Relaxed surfaces of Ra2OsO6 (Pnnm)

Miller indices refer to the conventional cell with roughly a = 4.7 Å, b = 10.1 Å, c = 5.8 Å. A slab's termination, or an adsorbate's site, needn't be the most stable one. Unless it was free, the lattice is the bulk crystal's, which may come from another functional.

A (101) slab (36 O, 6 Os and 12 Ra atoms), relaxed in r2SCAN:
54
Lattice="7.4613 0 0 0 10.1526 0 0 0 26.4898" pbc="T T F"
O 3.312 6.052 8.023
O 7.043 9.176 8.023
O 0.71 1.425 8.749
O 4.441 3.651 8.749
Ra 0.659 6.722 8.971
Ra 4.389 8.506 8.971
Os 3.723 5.106 9.511
O 5.46 5.924 9.522
O 1.729 9.305 9.522
Os 7.453 10.123 9.511
O 5.785 0.716 9.566
O 2.055 4.36 9.566
Ra 2.938 1.793 10.491
Ra 6.668 3.283 10.491
O 3.126 6.624 10.494
O 6.857 8.605 10.494
O 0.436 0.732 11.193
O 4.166 4.344 11.193
O 0.391 5.867 11.609
O 4.122 9.362 11.609
O 5.185 1.506 12.397
O 1.455 3.57 12.397
Ra 5.159 6.711 12.398
Ra 1.428 8.518 12.398
Os 4.501 0 13.245
O 2.831 0.793 13.193
O 6.562 4.283 13.193
Os 0.77 5.076 13.245
O 2.44 5.869 13.296
O 6.17 9.359 13.296
Ra 0.112 1.635 14.092
Ra 3.842 3.441 14.092
O 0.085 6.582 14.093
O 3.816 8.647 14.093
O 4.88 0.791 14.88
O 1.149 4.286 14.88
O 4.835 5.809 15.297
O 1.104 9.42 15.297
O 2.145 1.548 15.996
O 5.875 3.528 15.996
Ra 2.333 6.869 15.999
Ra 6.064 8.359 15.999
O 6.947 5.792 16.924
O 3.216 9.437 16.924
Os 1.548 0.03 16.979
O 7.272 0.848 16.968
O 3.541 4.229 16.968
Os 5.279 5.046 16.979
Ra 4.612 1.646 17.518
Ra 0.882 3.43 17.518
O 4.56 6.502 17.741
O 0.83 8.727 17.741
O 1.959 0.976 18.467
O 5.689 4.1 18.467

A (110) slab (36 O, 6 Os and 12 Ra atoms), relaxed in r2SCAN:
54
Lattice="5.7949 0 0 0 11.1877 0 0 0 28.1897" pbc="T T F"
Ra 0 6.512 8.255
O 2.897 6.472 8.278
O 1.35 1.775 8.583
O 4.445 1.775 8.583
O 1.587 8.598 9.164
O 4.208 8.598 9.164
O 0 3.871 9.395
Ra 2.897 3.925 9.557
Os 0 1.95 9.759
Os 2.897 7.512 9.857
Ra 2.897 11.091 10.131
O 0 0.193 10.18
O 1.556 6.388 10.492
O 4.239 6.388 10.492
O 1.308 2.321 11.087
O 4.486 2.321 11.087
O 2.897 8.482 11.415
Ra 0 8.562 11.75
Ra 0 4.557 12.239
O 2.897 4.679 12.481
O 1.326 10.906 12.824
O 4.469 10.906 12.824
Ra 2.897 2.035 13.544
O 1.575 6.746 13.493
O 4.22 6.746 13.493
O 0 1.822 13.76
Os 0 0 14.095
Os 2.897 5.594 14.095
O 0 9.366 14.43
Ra 2.897 9.153 14.646
O 1.575 4.442 14.696
O 4.22 4.442 14.696
O 1.326 0.282 15.366
O 4.469 0.282 15.366
O 2.897 6.509 15.709
Ra 0 6.631 15.951
Ra 0 2.626 16.44
O 2.897 2.706 16.775
O 1.308 8.866 17.103
O 4.486 8.866 17.103
O 1.556 4.8 17.698
O 4.239 4.8 17.698
O 0 10.994 18.01
Ra 2.897 0.097 18.059
Os 2.897 3.675 18.332
Os 0 9.238 18.431
Ra 2.897 7.263 18.633
O 0 7.317 18.794
O 1.587 2.59 19.025
O 4.208 2.59 19.025
O 1.35 9.413 19.606
O 4.445 9.413 19.606
Ra 0 4.676 19.935
O 2.897 4.715 19.912

A (011) slab (36 O, 6 Os and 12 Ra atoms), relaxed in r2SCAN:
54
Lattice="4.7 0 0 0 11.69 0 0 0 29.3613" pbc="T T F"
O 3.839 0.009 8.096
O 3.211 5.854 8.096
Ra 3.576 2.934 8.236
Ra 3.474 8.779 8.236
O 1.222 1.346 8.882
O 1.182 4.434 8.87
O 1.128 7.191 8.882
O 1.168 10.279 8.87
Os 2.155 5.834 9.567
Os 0.195 11.679 9.567
O 3.825 1.336 10.387
O 3.275 4.531 10.378
O 3.225 7.181 10.387
O 3.775 10.376 10.378
O 1.162 5.803 11.139
O 1.188 11.648 11.139
Ra 1.305 2.862 11.412
Ra 1.045 8.707 11.412
Ra 3.567 5.805 12.938
Ra 3.483 11.65 12.938
O 3.676 2.889 13.131
O 3.374 8.734 13.131
O 1.044 1.539 13.924
O 1.066 4.191 13.937
O 1.306 7.384 13.924
O 1.284 10.036 13.937
Os 0 2.873 14.681
Os 2.35 8.718 14.681
O 3.634 1.554 15.425
O 3.656 4.206 15.437
O 3.416 7.399 15.425
O 3.394 10.051 15.437
O 1.024 2.856 16.231
O 1.326 8.701 16.231
Ra 1.217 5.786 16.424
Ra 1.133 11.631 16.424
Ra 3.395 2.884 17.949
Ra 3.655 8.728 17.949
O 3.512 5.787 18.223
O 3.538 11.632 18.223
O 1.425 1.214 18.984
O 0.875 4.409 18.974
O 0.925 7.059 18.984
O 1.475 10.254 18.974
Os 4.505 5.756 19.795
Os 2.545 11.601 19.795
O 3.518 1.311 20.491
O 3.478 4.399 20.48
O 3.532 7.156 20.491
O 3.572 10.244 20.48
Ra 1.124 2.811 21.125
Ra 1.226 8.656 21.125
O 0.861 5.736 21.265
O 1.489 11.581 21.265

A (010) slab (24 O, 4 Os and 8 Ra atoms), relaxed in r2SCAN:
36
Lattice="4.7 0 0 0 5.7949 0 0 0 34.4916" pbc="T T F"
O 1.331 2.897 8.119
Ra 0.956 0 8.226
O 3.405 1.523 8.85
O 3.405 4.272 8.85
Os 2.417 2.897 9.568
O 1.347 1.571 10.408
O 1.347 4.224 10.408
O 3.455 2.897 11.109
Ra 3.543 0 11.395
Ra 1.246 2.897 12.968
O 1.074 0 13.198
O 3.671 1.327 13.924
O 3.671 4.468 13.924
Os 0.009 0 14.719
O 1.032 1.328 15.497
O 1.032 4.467 15.497
O 3.625 0 16.219
Ra 3.394 2.897 16.353
Ra 1.044 0 18.139
O 1.275 2.897 18.272
O 3.382 1.57 18.994
O 3.382 4.225 18.994
Os 2.359 2.897 19.773
O 1.321 1.571 20.568
O 1.321 4.224 20.568
O 3.424 2.897 21.293
Ra 3.596 0 21.523
Ra 1.193 2.897 23.096
O 1.105 0 23.382
O 3.697 1.326 24.084
O 3.697 4.468 24.084
Os 0.067 0 24.924
O 1.055 1.374 25.642
O 1.055 4.421 25.642
Ra 3.306 2.897 26.265
O 3.681 0 26.372

A (121) slab (48 O, 8 Os and 16 Ra atoms), relaxed in r2SCAN:
72
Lattice="7.4613 0 0 -1.5401 12.505 0 0 0 28.3892" pbc="T T F"
O 7.049 0.617 8.008
O -0.044 5.442 8.208
Ra 6.014 3.057 8.755
O 6.352 7.941 8.85
O 5.03 5.724 9.188
O 0.106 12.084 9.293
O 5.21 10.911 9.547
Os 7.409 0.04 9.641
Ra 2.105 4.365 9.632
Os -0.763 6.359 9.61
O 0.731 2.008 9.895
O 0.991 6.97 10.05
Ra 3.687 8.132 10.116
O 5.848 0.858 10.262
O -0.367 4.793 10.645
O 4.325 3.378 11.049
Ra -0.168 9.6 11.025
O 2.522 10.568 10.954
O 6.086 7.083 11.241
Ra 3.077 0.782 11.353
O -1.111 12.366 11.486
O 3.349 5.721 11.774
O 2.018 3.546 12.233
O 4.626 9.667 12.271
Ra 6.892 2.301 12.39
O 2.278 8.577 12.545
Os 3.73 4.121 12.682
Os 2.922 10.311 12.735
O 3.608 12.01 12.939
Ra 0.67 6.059 12.951
O 5.394 4.745 13.137
O 1.253 10.987 13.153
O 4.112 2.525 13.493
O -0.36 8.64 13.874
Ra 4.424 7.347 14.071
O 1.449 1.238 14.167
O 3.052 4.873 14.223
Ra 5.998 11.269 14.318
O 3.321 9.976 14.516
O 0.389 3.587 14.896
O 1.707 7.63 15.236
O 6.568 1.366 15.252
Ra 3.83 0.052 15.438
O -0.647 6.606 15.45
Os 0.771 1.99 15.707
Os 0.039 8.306 15.654
O 0.682 10.04 15.844
Ra 5.07 3.81 15.999
O 5.796 8.95 16.118
O 2.483 2.565 16.156
O 1.152 0.39 16.615
O 4.071 6.25 16.903
Ra 1.424 5.33 17.036
O 4.336 11.534 17.149
O 0.176 2.734 17.341
O 0.438 8.049 17.436
Ra 3.129 9.016 17.364
O 4.868 1.319 17.744
O 6.114 5.254 18.128
Ra -0.727 10.484 18.274
O 1.969 11.647 18.339
O 3.769 4.104 18.494
Os 4.553 6.072 18.748
Ra 2.395 1.747 18.757
O 5.212 7.705 18.842
Os 3.723 12.257 18.779
O 2.854 6.533 19.096
O 6.932 0.387 19.201
O 4.07 10.676 19.539
Ra 5.948 3.055 19.634
O 4.545 0.67 20.181
O 4.913 5.495 20.381

A (132) slab (72 O, 12 Os and 24 Ra atoms), relaxed in r2SCAN with the first 48 atoms held:
108
Lattice="11.0427 0 0 0.9598 12.5628 0 0 0 29.5169" pbc="T T F"
O 7.961 0.098 12.197
Ra 2.616 0.296 12.207
Ra 10.137 2.423 12.232
O 4.44 2.493 12.417
O 7.344 3.206 12.652
O 9.093 5.12 12.712
O 1.949 3.084 12.818
O 3.699 4.999 12.879
O 6.602 5.711 13.113
Ra 0.905 5.782 13.299
Ra 8.427 7.909 13.323
O 3.081 8.107 13.333
O 7.823 10.766 13.584
Os 3.521 3.376 13.762
O 5.573 8.67 13.773
Os 4.001 9.657 13.762
O 2.429 10.645 13.751
O 11.221 8.549 13.94
Ra 6.137 0.97 14.225
O 4.92 11.208 14.19
Ra 10.617 11.406 14.201
O 0.44 1.041 14.41
O 3.343 1.753 14.645
O 5.093 3.668 14.705
O 8.991 1.632 14.812
O 10.741 3.546 14.872
O 2.601 4.259 15.107
Ra 7.947 4.329 15.292
Ra 4.426 6.456 15.316
O 10.123 6.654 15.326
O 3.823 9.314 15.577
O 9.471 9.192 15.744
Os 10.563 1.923 15.755
O 1.572 7.217 15.766
Os 11.043 8.205 15.755
O 7.22 7.096 15.933
O 0.919 9.755 16.184
Ra 6.617 9.953 16.194
Ra 3.096 12.08 16.218
O 8.441 12.151 16.404
O 10.385 0.3 16.638
O 1.092 2.215 16.699
O 4.99 0.179 16.805
O 6.74 2.094 16.865
O 9.643 2.806 17.1
Ra 3.946 2.876 17.285
Ra 0.425 5.004 17.31
O 6.122 5.202 17.32
O 0.189 0.771 7.967
O 1.581 5.355 8.464
Ra 10.489 3.43 8.566
O 10.219 6.228 8.763
O 0.956 8.085 8.932
O 11.156 11.221 9.301
Ra 9.21 8.788 9.472
Os 0.058 0.152 9.622
Os 0.744 6.454 9.655
O 2.625 11.932 9.692
O 9.528 1.236 9.811
O 8.205 11.424 9.986
O 1.026 1.884 10.156
Ra 6.915 1.631 10.351
Ra 2.954 3.864 10.38
O 8.462 3.944 10.415
O 2.392 6.665 10.554
O 0.466 4.866 10.695
O 5.959 4.55 10.814
O 7.726 6.489 10.911
O 10.886 7.314 11.091
Ra 1.425 9.56 11.335
Ra 4.992 7.284 11.411
O 7.126 9.501 11.351
O 11.95 12.449 11.506
Os 7.524 4.849 11.734
O 9.6 10.124 11.795
Os 7.944 11.085 11.754
O 6.444 12.124 11.761
O 4.16 9.971 11.953
O 10.883 7.892 17.564
O 5.444 7.739 17.722
Os 6.559 0.45 17.783
O 8.6 5.738 17.756
Os 7.1 6.778 17.763
O 3.094 5.413 18.011
Ra 10.052 10.578 18.106
Ra 2.576 8.302 18.182
O 7.918 8.361 18.166
O 4.158 10.548 18.426
O 7.317 11.373 18.606
O 8.125 0.75 18.703
O 2.575 0.433 18.822
O 1.608 11.197 18.963
O 5.622 1.355 19.102
Ra 11.13 1.436 19.137
Ra 7.169 3.668 19.166
O 2.015 3.415 19.361
O 6.839 6.438 19.531
O 4.556 4.063 19.706
O 1.376 5.931 19.825
Os 2.983 5.148 19.895
Os 3.257 11.408 19.862
Ra 5.833 9.074 20.045
O 3.887 6.641 20.216
O 3.045 9.777 20.585
O 4.824 11.634 20.754
Ra 3.595 1.87 20.95
O 2.42 12.507 21.053
O 2.852 4.529 21.55

A (112) slab (60 O, 10 Os and 20 Ra atoms), relaxed in r2SCAN:
90
Lattice="11.0427 0 0 4.0008 10.4479 0 0 0 29.1253" pbc="T T F"
O 4.259 9.815 8.02
O 7.861 6.62 8.35
Ra 5.01 7.158 8.695
O 8.799 3.992 8.816
O 6.299 4.629 8.867
O 9.487 0.816 9.414
O 1.011 1.376 9.586
Os 7.832 5.293 9.583
Ra 6.77 2.004 9.706
Os 14.999 10.36 9.676
O 14.204 8.718 10.058
O 5.691 9.355 10.15
Ra 8.316 8.682 10.232
O 9.403 5.986 10.359
O 11.116 9.512 10.368
O 3.746 5.808 10.661
O 6.84 6.504 10.682
Ra 12.078 6.799 10.934
Ra 10.267 3.104 11.097
O 7.661 4.1 11.092
O 4.507 3.292 11.21
O 1.967 4.044 11.365
O 10.934 0.265 11.574
O 5.424 0.401 11.731
O 7.945 1.041 11.964
Ra 2.502 1.221 11.953
Os 3.57 4.611 12.057
Os 10.99 9.898 12.164
Ra 4.498 8.101 12.41
O 10.073 8.304 12.388
O 12.554 8.984 12.566
O 7.24 8.906 12.757
O 5.13 5.24 12.871
O 2.673 5.983 12.997
O 10.741 5.221 13.125
Ra 7.935 6.028 13.168
O 3.361 3.476 13.534
Ra 6.111 2.594 13.636
O 11.499 2.73 13.659
O 9.005 3.408 13.802
O 10.788 10.294 13.954
Ra 9.715 0.588 14.23
O 5.462 10.175 14.171
O 3.936 0.439 14.367
Os 10.563 4.059 14.563
Os 7.042 9.283 14.563
O 6.147 7.679 14.758
Ra 11.411 7.531 14.895
O 8.622 8.392 14.954
O 3.295 8.273 15.171
O 12.12 4.71 15.323
O 9.626 5.389 15.467
Ra 3.972 5.525 15.489
O 6.722 4.643 15.591
Ra 2.148 2.091 15.957
O 10.385 2.898 16
O 7.41 2.136 16.128
O 4.953 2.879 16.255
O 6.844 9.661 16.368
O 12.572 9.583 16.559
Ra 5.584 0.018 16.715
O 4.01 10.263 16.738
Os 14.136 8.668 16.961
Os 6.513 3.508 17.068
Ra 7.58 6.898 17.173
O 13.181 7.077 17.161
O 4.659 7.718 17.395
O 10.191 7.854 17.551
O 8.115 4.075 17.76
O 5.576 4.827 17.915
O 2.422 4.019 18.033
Ra 10.859 5.015 18.029
Ra 9.047 1.32 18.191
O 3.243 1.615 18.444
O 6.337 2.311 18.465
O 11.723 2.132 18.766
O 14.011 9.054 18.758
Ra 5.768 9.885 18.893
O 8.393 9.211 18.976
O 10.922 9.848 19.067
Ra 3.312 6.115 19.419
Os 10.128 8.207 19.45
Os 2.25 2.825 19.543
O 9.072 6.743 19.539
O 11.638 7.303 19.711
O 3.784 3.489 20.258
O 12.327 4.127 20.309
Ra 5.073 0.961 20.431
O 2.221 1.498 20.775
O 9.825 8.752 21.105

A (041) slab (60 O, 10 Os and 20 Ra atoms), relaxed in r2SCAN:
90
Lattice="4.7 0 0 0 25.3055 0 0 0 29.14" pbc="T T F"
O 1.102 0.069 8.186
O 3.326 23.917 8.319
Ra 0.808 2.579 9.223
O 1.316 15.326 9.272
O 3.212 1.043 9.373
O 3.79 13.877 9.394
Os 2.222 24.771 9.4
O 1.27 23.193 9.725
Ra 3.661 21.755 9.887
O 1.213 5.237 10.281
Ra 1.623 17.799 10.331
O 3.323 3.745 10.444
Os 0.188 14.725 10.485
O 3.914 16.314 10.456
O 1.206 0.34 10.797
O 1.148 13.153 10.81
O 3.31 24.153 10.933
Ra 3.457 11.707 10.963
O 1.227 20.602 11.292
Ra 0.812 7.751 11.409
O 3.87 19.133 11.392
O 3.257 6.245 11.509
Os 2.301 4.67 11.623
O 1.237 3.147 11.884
O 1.218 15.615 11.882
O 3.809 14.125 12.006
Ra 3.49 1.305 12.166
O 1.184 10.549 12.336
O 3.237 9.081 12.454
O 3.828 21.536 12.573
Ra 1.234 23.474 12.564
Os 0.173 20.001 12.702
O 1.217 5.581 12.911
O 1.209 18.471 12.919
O 3.337 4.093 13.055
Ra 3.65 16.592 13.269
O 3.275 11.498 13.624
Ra 1.184 13.447 13.651
Os 2.23 9.965 13.763
O 1.209 20.899 13.939
O 0.972 0.657 14.032
O 1.199 8.43 13.983
O 3.785 19.365 14.048
O 3.538 24.441 14.157
Ra 3.429 6.593 14.43
Ra 1.079 3.406 14.71
O 1.188 10.863 14.983
O 3.322 9.342 15.108
O 1.435 15.939 15.092
O 3.549 1.568 15.157
O 3.559 14.405 15.201
Os 4.58 0.033 15.377
Ra 3.534 21.857 15.489
O 0.925 23.806 15.516
Ra 1.3 18.712 15.871
O 0.987 5.906 16.085
O 3.567 4.418 16.229
O 3.559 16.834 16.221
Os 2.523 15.303 16.438
Ra 3.584 11.83 16.576
O 1.478 13.768 16.567
O 0.887 0.918 16.686
O 3.534 24.756 16.804
Ra 1.14 8.694 16.974
O 1.459 21.179 17.134
O 3.587 6.852 17.255
O 3.568 19.689 17.258
Os 4.651 5.328 17.517
O 0.907 3.754 17.631
Ra 3.162 2.248 17.731
O 1.52 16.171 17.748
O 3.577 14.702 17.848
O 0.96 11.151 18.207
Ra 1.107 23.597 18.177
O 3.556 9.658 18.343
O 3.498 22.151 18.33
O 0.973 6.254 18.696
O 1.564 18.991 18.684
Os 2.538 20.579 18.655
Ra 3.973 17.506 18.809
O 3.563 4.762 18.859
Ra 1.311 13.55 19.253
O 3.62 12.112 19.415
Os 4.572 10.533 19.74
O 1.44 21.428 19.746
O 0.862 8.956 19.767
Ra 3.158 7.42 19.917
O 3.666 19.978 19.868
O 0.976 11.388 20.821
O 3.452 9.929 20.954
